Relaxed structures from a DFT study of gaseous SiH(OH)2; name: hydridodihydroxosilicon

They can include metastable forms and fragments. An ion may have rearranged or come apart. Learned potentials proposed many of the starting structures.

The neutral form of SiH(OH)2 (3 H, 2 O and 1 Si atoms, doublet), relaxed in ωB97X-D3(BJ):
6
pbc="F F F"
Si 0.095 -0.347 -0.473
H 0.004 -1.82 -0.231
O 1.463 0.114 0.316
H 1.593 1.054 0.462
O -1.17 0.471 0.215
H -1.985 0.529 -0.288

The cation of SiH(OH)2 (3 H, 2 O and 1 Si atoms, charge +1, singlet), relaxed in ωB97X-D3(BJ):
6
pbc="F F F"
Si -0.474 -0.226 0.002
H -1.784 -0.853 0.003
O -0.393 1.206 -0.622
H 0.321 1.84 -0.754
O 0.694 -1.062 0.621
H 1.636 -0.905 0.75

The anion of SiH(OH)2 (3 H, 2 O and 1 Si atoms, charge -1, singlet), relaxed in ωB97X-D3(BJ):
6
pbc="F F F"
Si 0.256 -0.488 -0.652
H 1.523 -0.69 0.234
O -0.851 -0.733 0.691
H -1.707 -0.958 0.324
O 0.31 1.252 -0.736
H 0.471 1.618 0.138
